Relaxed structures from a DFT study of a Si dangling bond (backed by three Si) near the interface of Al2O3 on Si(001)

They can include metastable forms and reference structures, such as a clean host or a free molecule. Learned potentials proposed many of the starting structures, and made any amorphous part.

A reaction's end (Al54H6O94Si104), relaxed in r2SCAN:
258
Lattice="10.8885 0 0 0 10.8885 0 0.0498 0.3116 31.9149" pbc="T T T"
O 1.449 4.247 0.028
O 4.038 7.098 0.101
Si 8.366 2.579 0.544
Si 0.234 5.295 0.518
Si 5.107 5.924 0.526
Si 6.007 10.43 0.49
Si 7.739 8.765 0.629
Si 10.693 0.441 0.678
Si 2.563 3.192 0.68
Si 3.045 8.257 0.71
Si 6.865 1.339 1.836
Si 1.382 6.964 1.794
Si 6.808 6.977 1.829
Si 1.434 1.554 1.945
Si 9.564 4.167 1.867
Si 9.493 9.698 1.876
Si 4.104 4.343 1.971
Si 4.315 9.682 1.994
Si 5.516 2.845 3.14
Si 2.846 0.163 3.22
Si 8.209 5.596 3.151
Si 0.038 8.318 3.161
Si 8.208 0.14 3.339
Si 0.011 2.86 3.31
Si 2.709 5.665 3.297
Si 5.549 8.273 3.363
Si 6.859 4.223 4.529
Si 9.562 6.963 4.55
Si 1.422 9.681 4.534
Si 4.159 1.545 4.586
Si 1.385 4.255 4.63
Si 9.57 1.506 4.669
Si 4.109 6.964 4.658
Si 6.885 9.647 4.698
Si 0.078 0.132 5.946
Si 5.497 5.568 5.932
Si 5.495 0.167 5.976
Si 2.776 2.885 5.952
Si 8.198 2.898 5.962
Si 0.026 5.622 5.959
Si 2.754 8.347 5.963
Si 8.253 8.29 6.001
Si 1.418 1.508 7.312
Si 6.857 1.529 7.337
Si 4.139 4.236 7.308
Si 9.563 4.253 7.323
Si 6.852 6.928 7.319
Si 1.406 6.978 7.323
Si 4.117 9.693 7.327
Si 9.618 9.675 7.324
Si 2.76 0.153 8.69
Si 8.249 0.156 8.668
Si 0.041 2.871 8.664
Si 5.486 2.895 8.68
Si 2.787 5.606 8.66
Si 8.214 5.596 8.696
Si 0.067 8.336 8.697
Si 5.492 8.315 8.665
Si 4.125 1.524 10.014
Si 1.409 4.244 10.002
Si 4.146 6.951 10.049
Si 9.578 6.987 10.029
Si 6.881 9.676 10.009
Si 9.581 1.518 10.069
Si 6.856 4.237 10.053
Si 1.405 9.691 10.078
Si 5.537 0.189 11.327
Si 0.052 5.618 11.348
Si 2.752 2.871 11.358
Si 8.187 2.866 11.424
Si 5.545 5.622 11.427
Si 2.774 8.308 11.401
Si 8.223 8.327 11.41
Si 0.039 0.157 11.46
Si 4.212 9.698 12.64
Si 4.165 4.19 12.677
Si 9.549 4.3 12.696
Si 6.832 1.49 12.809
Si 1.414 1.55 12.786
Si 1.391 6.941 12.752
Si 6.923 6.974 12.835
Si 9.527 9.687 12.824
Si 2.897 0.147 14.004
Si 2.83 5.542 13.991
Si 5.455 2.871 14.144
Si 10.849 2.962 14.058
Si 10.887 8.279 14.132
Si 5.554 8.434 14.078
Si 8.14 0.143 14.241
Si 8.287 5.583 14.223
Si 4.174 6.992 15.234
Si 1.477 9.7 15.264
Si 1.444 4.242 15.359
Si 9.455 1.659 15.482
Si 6.811 4.216 15.519
Si 4.116 1.488 15.551
Si 9.61 6.965 15.679
Si 6.769 9.688 15.712
Si 0.485 0.638 16.276
Si 2.171 2.329 16.526
Si 5.694 5.933 16.646
Si 2.72 8.2 16.566
Si 0.555 5.88 16.762
Si 7.888 2.723 17.021
Si 7.99 8.12 17.03
Si 5.574 0.415 17.102
O 1.58 7.127 17.09
O 6.869 6.921 17.293
O 6.947 1.367 17.515
H 10.725 2.909 17.482
H 4.899 5.394 17.767
O 3.623 8.755 17.772
O 0.296 0.248 17.908
H 10.174 3.144 17.935
O 2.115 2.341 18.191
O 0.533 5.164 18.23
H 0.56 10.212 18.171
O 8.56 8.768 18.394
O 8.217 3.367 18.45
O 5.176 0.362 18.736
Al 1.567 0.806 19.279
Al 1.058 3.603 19.255
Al 7.021 0.88 19.425
O 1.666 9.911 19.394
Al 3.696 8.315 19.45
O 8.782 0.629 19.642
O 5.415 7.63 19.591
O 2.501 4.61 19.651
O 5.442 4.692 19.835
Al 1.177 6.024 19.789
O 0.429 2.05 19.882
O 7.92 5.625 19.865
Al 8.67 9.641 19.949
Al 6.255 6.176 20.021
O 2.283 7.42 20.031
Al 7.585 3.786 20.156
O 10.716 7.2 20.162
O 6.558 2.288 20.323
O 6.915 10.148 20.299
Al 4.43 0.21 20.431
Al 0.894 8.719 20.447
O 2.891 1.055 20.483
O 0.229 4.668 20.55
Al 3.928 4.411 20.595
Al 9.833 1.601 20.686
Al 9.128 6.625 20.721
O 4.286 9.403 20.724
O 10.223 9.657 20.799
Al 6.016 8.716 20.971
O 8.113 8.119 21.091
O 9.045 3.135 21.164
O 4.13 3.018 21.648
O 6.116 6.632 21.779
O 5.244 0.714 21.935
Al 2.773 1.915 22.029
O 3.429 5.489 22.015
O 10.537 0.924 22.141
Al 5.844 2.483 22.087
O 6.913 4.054 22.063
Al 10.439 4.44 22.143
O 9.076 5.684 22.248
O 1.384 9.182 22.165
O 1.506 3.139 22.392
Al 10.646 10.024 22.556
O 6.24 9.136 22.743
Al 4.669 6.467 22.754
O 7.372 1.668 22.919
Al 8.202 8.444 22.898
Al 6.685 10.928 22.934
Al 8.322 3.123 22.974
Al 2.184 4.656 22.986
O 0.731 5.623 23.033
Al 7.227 5.572 23.105
O 9.995 8.29 23.181
O 2.148 0.91 23.317
O 3.999 7.956 23.281
O 8.372 10.212 23.285
Al 2.441 8.742 23.448
Al 0.432 1.855 23.516
O 10.065 3.201 23.453
O 5.292 2.72 23.981
O 5.494 5.566 23.99
Al 10.909 6.986 23.955
O 7.655 7.145 23.968
O 7.94 4.341 24.319
Al 4.987 9.178 24.288
O 10.806 10.74 24.305
O 2.994 4.13 24.439
O 5.742 10.821 24.517
O 1.475 7.815 24.607
Al 4.759 4.2 24.714
O 3.205 9.77 24.715
Al 9.168 10.457 24.87
Al 2.101 0.422 25.07
Al 5.052 1.408 25.095
O 1.016 2.063 25.297
O 10.258 6.141 25.357
Al 8.87 5.052 25.595
O 3.417 1.557 25.686
Al 7.399 7.67 25.656
O 5.711 8.285 25.658
O 8.562 9.027 25.728
Al 2.314 3.143 25.853
O 8.572 0.6 26.196
Al 1.993 8.422 26.232
O 4.501 4.335 26.493
O 7.724 6.091 26.453
O 1.448 10.201 26.462
O 5.86 1.995 26.57
O 1.851 4.898 26.568
O 9.869 4.213 26.815
O 3.469 7.428 26.772
Al 0.28 5.73 26.919
Al 3.398 5.692 27.069
Al 7.351 1.356 27.169
O 0.791 7.504 27.204
Al 5.187 8.103 27.429
Al 8.228 9.737 27.386
O 2.737 2.878 27.733
Al 4.726 2.855 27.686
O 7.24 8.279 27.701
Al 0.41 10.846 27.756
Al 9.668 2.962 27.99
O 9.937 9.711 27.984
O 7.955 2.637 28.168
Al 7.61 6.578 28.18
O 7.049 10.879 28.218
O 10.617 1.509 28.335
O 5.649 6.527 28.264
O 4.676 9.416 28.391
O 9.426 6.882 28.548
Al 10.64 8.118 28.508
O 0.507 5.216 28.687
O 4.428 1.345 28.782
Al 1.903 4.186 28.86
O 3.316 5.266 28.851
O 1.797 10.932 28.944
Al 2.7 1.533 28.952
O 5.599 3.763 28.964
Al 5.451 10.747 29.122
O 7.954 5.21 29.295
Al 5 5.387 29.421
Al 7.283 3.62 29.528
Al 9.804 5.395 29.619
O 9.894 3.5 29.681
O 1.641 2.688 29.891
O 0.573 8.566 29.906
Al 10.848 2.067 30.177
Al 1.403 9.935 30.384
O 5.71 10.917 30.838
O 0.388 0.422 31.031
O 5.531 5.553 31.035
O 7.53 3.15 31.153
O 10.283 6.009 31.166
H 8.209 8.703 31.158
H 3.431 2.884 31.515
O 2.633 9.629 31.503
O 9.786 1.986 31.883

A reaction's end (Al54H6O94Si104), relaxed in r2SCAN:
258
Lattice="10.8885 0 0 0 10.8885 0 0.0498 0.3116 31.9149" pbc="T T T"
O 1.465 4.257 0.017
O 4.047 7.098 0.098
Si 8.374 2.583 0.547
Si 0.247 5.302 0.517
Si 5.116 5.924 0.527
Si 6.014 10.436 0.486
Si 7.747 8.77 0.626
Si 10.703 0.44 0.678
Si 2.574 3.198 0.678
Si 3.053 8.259 0.703
Si 6.875 1.34 1.839
Si 1.394 6.967 1.797
Si 6.819 6.978 1.826
Si 1.444 1.556 1.941
Si 9.579 4.169 1.865
Si 9.502 9.698 1.877
Si 4.115 4.345 1.974
Si 4.322 9.684 1.989
Si 5.527 2.845 3.144
Si 2.856 0.164 3.22
Si 8.221 5.597 3.151
Si 0.048 8.319 3.164
Si 8.219 0.14 3.342
Si 0.023 2.861 3.31
Si 2.72 5.666 3.301
Si 5.557 8.274 3.359
Si 6.873 4.223 4.532
Si 1.434 9.681 4.538
Si 4.17 1.544 4.59
Si 1.398 4.253 4.633
Si 9.574 6.962 4.553
Si 9.583 1.505 4.671
Si 4.123 6.964 4.66
Si 6.895 9.645 4.698
Si 5.51 5.567 5.937
Si 0.091 0.132 5.953
Si 5.506 0.164 5.979
Si 2.788 2.883 5.957
Si 8.212 2.897 5.967
Si 0.039 5.619 5.963
Si 2.769 8.345 5.967
Si 8.263 8.288 6.004
Si 1.433 1.506 7.322
Si 6.871 1.525 7.341
Si 4.154 4.233 7.313
Si 9.579 4.25 7.33
Si 6.866 6.925 7.326
Si 1.423 6.971 7.326
Si 4.132 9.689 7.333
Si 9.63 9.673 7.328
Si 2.777 0.148 8.699
Si 8.261 0.152 8.676
Si 0.056 2.869 8.676
Si 5.5 2.89 8.684
Si 2.802 5.599 8.671
Si 8.229 5.593 8.704
Si 0.083 8.329 8.694
Si 5.504 8.31 8.675
Si 4.147 1.517 10.024
Si 1.429 4.236 10.02
Si 9.598 6.983 10.033
Si 6.895 9.669 10.021
Si 9.596 1.512 10.076
Si 6.87 4.229 10.059
Si 4.16 6.945 10.06
Si 1.418 9.679 10.079
Si 5.554 0.182 11.345
Si 2.77 2.852 11.375
Si 8.202 2.86 11.433
Si 0.069 5.617 11.361
Si 5.562 5.614 11.434
Si 2.782 8.3 11.411
Si 8.248 8.324 11.416
Si 0.053 0.142 11.461
Si 4.213 9.696 12.649
Si 4.182 4.182 12.687
Si 9.565 4.294 12.703
Si 1.433 1.514 12.795
Si 6.858 1.48 12.83
Si 1.395 6.945 12.775
Si 6.956 6.961 12.833
Si 9.545 9.685 12.841
Si 10.862 2.929 14.04
Si 2.836 5.529 13.995
Si 2.886 10.986 14.049
Si 5.58 8.427 14.051
Si 5.478 2.862 14.155
Si 8.32 5.581 14.239
Si 10.892 8.287 14.169
Si 8.176 0.142 14.279
Si 4.221 6.974 15.198
Si 1.445 4.194 15.338
Si 1.476 9.662 15.364
Si 4.124 1.483 15.55
Si 9.527 1.652 15.529
Si 6.864 4.183 15.524
Si 9.625 6.97 15.719
Si 6.763 9.679 15.706
Si 0.538 0.638 16.37
Si 2.194 2.325 16.553
Si 5.68 5.862 16.62
Si 2.754 8.108 16.562
Si 0.568 5.812 16.746
Si 7.908 8.074 17.033
Si 5.595 0.43 17.09
Si 7.968 2.72 17.051
O 1.802 6.852 17.054
O 6.816 6.865 17.317
O 6.969 1.378 17.517
O 0.05 8.76 17.628
H 4.841 5.317 17.706
H 0.245 0.459 17.824
O 3.586 8.739 17.789
H 10.036 8.892 17.966
O 2.184 2.394 18.224
O 0.427 5.086 18.214
H 0.633 9.373 18.152
O 8.4 8.761 18.431
O 8.281 3.343 18.488
O 5.194 0.366 18.736
Al 1.042 3.649 19.24
Al 1.609 0.899 19.272
O 1.491 10.063 19.329
Al 6.999 0.891 19.418
Al 3.726 8.27 19.441
O 8.757 0.598 19.619
O 2.481 4.682 19.616
O 5.427 7.634 19.594
O 0.324 2.072 19.677
O 5.405 4.712 19.818
Al 1.142 6.054 19.771
O 7.913 5.62 19.879
Al 6.249 6.169 20.023
O 2.228 7.492 19.985
Al 8.591 9.635 19.995
Al 7.617 3.78 20.154
O 10.686 7.199 20.19
O 6.557 2.301 20.323
Al 4.425 0.205 20.425
Al 0.85 8.77 20.403
O 6.87 10.182 20.384
O 2.889 1.072 20.5
Al 9.818 1.605 20.627
Al 3.895 4.439 20.578
O 0.247 4.675 20.575
Al 9.108 6.624 20.746
O 4.254 9.397 20.71
O 10.153 9.629 20.805
Al 5.99 8.698 21.006
O 8.066 8.111 21.114
O 9.051 3.129 21.172
O 4.122 3.052 21.641
O 6.084 6.641 21.779
O 5.193 0.739 21.943
O 10.609 0.933 22.037
O 3.394 5.511 22.005
Al 2.806 1.913 22.063
Al 5.832 2.507 22.076
O 6.912 4.063 22.061
O 1.364 9.219 22.131
Al 10.432 4.426 22.155
O 9.067 5.677 22.265
O 1.509 3.119 22.378
Al 10.619 10.043 22.525
Al 4.639 6.473 22.759
O 6.2 9.137 22.766
O 7.351 1.67 22.907
Al 8.192 8.447 22.917
Al 6.651 10.933 22.906
Al 8.312 3.118 22.98
Al 2.168 4.646 22.977
O 0.711 5.604 23.06
Al 7.212 5.572 23.115
O 9.983 8.305 23.191
O 8.345 10.224 23.248
O 2.17 0.896 23.339
O 3.97 7.969 23.275
Al 2.419 8.777 23.425
Al 0.417 1.804 23.517
O 10.057 3.163 23.455
O 5.287 2.735 23.975
O 5.478 5.573 23.987
Al 10.895 6.99 23.954
O 7.64 7.146 23.974
O 10.732 10.834 24.245
O 7.934 4.339 24.324
Al 4.974 9.184 24.293
O 2.988 4.126 24.425
O 5.733 10.833 24.513
O 1.455 7.844 24.583
Al 4.745 4.209 24.714
O 3.199 9.767 24.734
Al 9.118 10.501 24.842
Al 2.15 0.455 25.098
Al 5.075 1.429 25.1
O 1.037 2.06 25.301
O 10.238 6.159 25.362
Al 8.859 5.06 25.602
O 3.446 1.584 25.715
Al 7.388 7.681 25.665
O 5.698 8.289 25.659
O 8.534 9.061 25.699
Al 2.305 3.173 25.859
O 8.557 0.627 26.19
Al 1.99 8.444 26.207
O 1.425 10.226 26.434
O 4.481 4.351 26.491
O 1.839 4.926 26.532
O 7.71 6.095 26.455
O 5.875 2.031 26.57
O 9.865 4.225 26.818
O 3.459 7.442 26.769
Al 0.274 5.746 26.916
Al 3.373 5.707 27.068
Al 7.352 1.382 27.184
O 0.79 7.524 27.186
Al 5.171 8.112 27.427
Al 8.22 9.758 27.369
O 2.718 2.906 27.744
Al 4.717 2.871 27.681
O 7.249 8.289 27.683
Al 0.4 10.865 27.743
Al 9.669 2.982 28.003
O 9.929 9.725 27.961
O 7.958 2.654 28.189
Al 7.609 6.59 28.181
O 7.044 10.892 28.213
O 10.609 1.521 28.341
O 5.649 6.549 28.272
O 4.674 9.43 28.386
O 9.432 6.886 28.533
Al 10.635 8.134 28.488
O 0.515 5.227 28.682
O 4.421 1.358 28.771
Al 2.692 1.544 28.947
Al 1.901 4.196 28.905
O 3.308 5.284 28.853
O 1.794 10.939 28.926
O 5.593 3.78 28.959
Al 5.447 10.76 29.12
O 7.956 5.226 29.302
Al 4.994 5.404 29.42
Al 7.273 3.642 29.539
Al 9.811 5.411 29.622
O 9.908 3.518 29.689
O 1.641 2.686 29.908
O 0.564 8.581 29.889
Al 10.843 2.071 30.186
Al 1.406 9.94 30.372
O 5.711 10.932 30.835
O 0.395 0.424 31.029
O 5.534 5.552 31.032
O 7.536 3.161 31.158
O 10.298 6.024 31.165
H 8.22 8.709 31.155
H 3.446 2.894 31.513
O 2.638 9.62 31.485
O 9.79 1.984 31.88

A reaction's end (Al54H6O94Si104), relaxed in r2SCAN:
258
Lattice="10.8885 0 0 0 10.8885 0 0.0498 0.3116 31.9149" pbc="T T T"
O 1.46 4.261 0.01
O 4.048 7.106 0.092
Si 8.371 2.585 0.546
Si 0.242 5.304 0.511
Si 5.115 5.931 0.522
Si 6.011 10.441 0.487
Si 7.745 8.777 0.624
Si 10.699 0.444 0.681
Si 2.571 3.206 0.671
Si 3.053 8.266 0.699
Si 6.871 1.347 1.836
Si 1.389 6.975 1.786
Si 6.817 6.986 1.822
Si 1.443 1.566 1.937
Si 9.574 4.175 1.861
Si 9.498 9.705 1.877
Si 4.11 4.354 1.968
Si 4.32 9.691 1.987
Si 5.524 2.857 3.137
Si 8.219 5.607 3.145
Si 2.855 0.176 3.215
Si 0.047 8.328 3.157
Si 8.216 0.15 3.339
Si 0.021 2.871 3.306
Si 2.716 5.678 3.293
Si 5.556 8.284 3.356
Si 6.869 4.236 4.524
Si 9.572 6.975 4.545
Si 1.431 9.694 4.529
Si 4.167 1.558 4.582
Si 1.394 4.268 4.625
Si 9.579 1.518 4.665
Si 4.118 6.977 4.653
Si 6.891 9.658 4.694
Si 0.089 0.146 5.942
Si 2.786 2.9 5.947
Si 5.507 5.582 5.927
Si 5.504 0.181 5.972
Si 8.209 2.913 5.958
Si 0.036 5.636 5.956
Si 8.263 8.303 5.996
Si 2.765 8.362 5.958
Si 1.428 1.524 7.307
Si 6.867 1.544 7.333
Si 4.15 4.251 7.304
Si 9.574 4.268 7.319
Si 6.863 6.943 7.314
Si 1.416 6.994 7.318
Si 4.127 9.709 7.324
Si 9.629 9.69 7.319
Si 2.772 0.172 8.686
Si 8.262 0.172 8.662
Si 0.053 2.887 8.659
Si 5.497 2.91 8.676
Si 2.799 5.623 8.655
Si 8.225 5.612 8.692
Si 5.504 8.331 8.66
Si 0.078 8.353 8.693
Si 4.137 1.54 10.013
Si 1.423 4.261 9.997
Si 6.866 4.253 10.048
Si 4.157 6.97 10.044
Si 9.59 7.003 10.025
Si 6.894 9.692 10.004
Si 9.593 1.535 10.063
Si 1.415 9.712 10.073
Si 5.553 0.205 11.322
Si 0.065 5.633 11.343
Si 2.763 2.889 11.358
Si 8.2 2.884 11.417
Si 5.555 5.639 11.421
Si 2.788 8.332 11.393
Si 8.236 8.344 11.406
Si 0.052 0.178 11.458
Si 4.225 9.721 12.638
Si 4.178 4.209 12.677
Si 9.564 4.312 12.691
Si 1.403 6.966 12.738
Si 6.849 1.506 12.804
Si 1.425 1.572 12.788
Si 6.934 6.989 12.828
Si 9.539 9.708 12.819
Si 2.913 0.172 14.002
Si 2.841 5.572 13.98
Si 5.475 2.888 14.139
Si 10.855 2.977 14.065
Si 10.907 8.306 14.121
Si 5.567 8.451 14.072
Si 8.158 0.165 14.242
Si 8.3 5.597 14.213
Si 4.198 7.002 15.234
Si 1.453 4.277 15.343
Si 1.489 9.731 15.255
Si 4.127 1.52 15.55
Si 9.487 1.655 15.498
Si 6.838 4.22 15.518
Si 9.62 6.991 15.656
Si 6.781 9.706 15.705
Si 0.518 0.649 16.342
Si 2.184 2.379 16.511
Si 2.729 8.214 16.541
Si 5.718 5.935 16.637
Si 0.556 5.909 16.743
Si 7.911 2.717 17.021
Si 8.003 8.132 17.016
Si 5.578 0.431 17.093
O 1.58 7.156 17.079
O 6.886 6.93 17.279
O 6.954 1.369 17.521
H 10.74 2.927 17.493
H 4.926 5.401 17.763
O 3.555 8.774 17.809
O 0.438 0.306 17.912
H 10.187 3.197 17.922
O 2.126 2.437 18.182
O 0.525 5.207 18.221
O 8.567 8.755 18.393
O 8.236 3.353 18.459
H 1.299 9.682 18.564
O 5.175 0.362 18.732
Al 1.516 0.88 19.197
Al 1.024 3.636 19.221
Al 7.019 0.869 19.421
O 1.663 9.867 19.447
Al 3.721 8.253 19.457
O 8.783 0.62 19.645
O 5.424 7.602 19.582
O 2.459 4.638 19.683
O 5.399 4.68 19.837
Al 1.156 6.021 19.797
O 0.422 2.096 19.892
O 7.904 5.596 19.873
Al 8.68 9.634 19.934
Al 6.24 6.141 20.033
O 2.263 7.422 20.061
Al 7.6 3.761 20.157
O 10.698 7.189 20.194
O 6.557 2.28 20.32
O 6.922 10.131 20.292
Al 4.408 11.085 20.412
O 2.834 1 20.452
O 0.166 4.683 20.53
Al 0.852 8.65 20.55
Al 3.894 4.399 20.601
Al 9.831 1.602 20.674
Al 9.112 6.584 20.735
O 4.284 9.382 20.704
O 10.22 9.638 20.815
Al 6.027 8.699 20.962
O 8.108 8.094 21.092
O 9.039 3.122 21.182
O 4.084 2.978 21.621
O 6.103 6.623 21.781
O 5.235 0.697 21.908
Al 2.696 1.904 21.988
O 3.426 5.473 22.032
O 10.541 0.921 22.122
Al 5.82 2.472 22.073
O 6.894 4.044 22.064
Al 10.444 4.4 22.147
O 1.375 9.201 22.192
O 9.064 5.655 22.267
O 1.459 3.154 22.376
Al 10.606 10.037 22.571
O 6.234 9.125 22.737
Al 4.662 6.461 22.763
O 7.354 1.657 22.915
Al 8.198 8.428 22.894
Al 6.675 10.918 22.907
Al 8.302 3.114 22.982
Al 2.171 4.646 22.992
O 0.722 5.621 23.032
Al 7.217 5.559 23.112
O 9.994 8.285 23.189
O 2.124 0.922 23.321
O 3.99 7.952 23.284
O 8.372 10.203 23.257
O 10.043 3.174 23.479
Al 2.44 8.746 23.467
Al 0.39 1.814 23.554
O 5.278 2.719 23.964
O 5.486 5.563 24
Al 10.903 6.978 23.963
O 7.646 7.137 23.969
O 7.92 4.329 24.329
Al 4.989 9.179 24.282
O 10.754 10.787 24.302
O 2.982 4.114 24.436
O 5.749 10.821 24.504
O 1.468 7.819 24.615
Al 4.746 4.193 24.712
O 3.218 9.79 24.701
Al 9.124 10.474 24.864
Al 2.131 0.436 25.079
Al 5.063 1.41 25.085
O 1.021 2.05 25.322
O 10.248 6.135 25.361
Al 8.859 5.045 25.598
O 3.432 1.566 25.695
Al 7.386 7.665 25.656
O 5.699 8.283 25.657
O 8.534 9.039 25.717
Al 2.308 3.151 25.864
O 8.554 0.612 26.196
Al 1.976 8.413 26.248
O 1.444 10.198 26.447
O 4.484 4.332 26.491
O 7.716 6.088 26.453
O 5.861 2.006 26.562
O 1.841 4.908 26.552
O 9.86 4.21 26.819
O 3.456 7.429 26.777
Al 0.27 5.723 26.923
Al 3.384 5.691 27.073
Al 7.341 1.362 27.178
O 0.775 7.499 27.21
Al 5.176 8.101 27.429
Al 8.214 9.737 27.384
O 2.722 2.885 27.741
Al 4.715 2.853 27.681
O 7.233 8.276 27.698
Al 0.402 10.848 27.742
Al 9.66 2.961 27.997
O 9.928 9.71 27.969
O 7.948 2.636 28.181
Al 7.601 6.574 28.18
O 7.037 10.877 28.215
O 10.606 1.505 28.337
O 5.639 6.525 28.26
O 4.668 9.414 28.392
O 9.417 6.878 28.548
Al 10.624 8.119 28.511
O 0.504 5.211 28.688
O 4.418 1.342 28.772
Al 1.896 4.183 28.892
O 3.306 5.268 28.856
O 1.788 10.928 28.931
Al 2.69 1.53 28.951
O 5.587 3.762 28.962
Al 5.441 10.746 29.123
O 7.946 5.207 29.296
Al 4.992 5.387 29.421
Al 7.27 3.622 29.535
Al 9.797 5.393 29.622
O 9.894 3.501 29.684
O 1.635 2.677 29.902
O 0.559 8.571 29.906
Al 10.839 2.062 30.182
Al 1.399 9.936 30.378
O 5.709 10.929 30.835
O 0.388 0.42 31.031
O 5.534 5.555 31.03
O 7.531 3.154 31.157
O 10.285 6.015 31.161
H 8.215 8.718 31.152
H 3.442 2.902 31.506
O 2.642 9.629 31.483
O 9.788 1.987 31.881
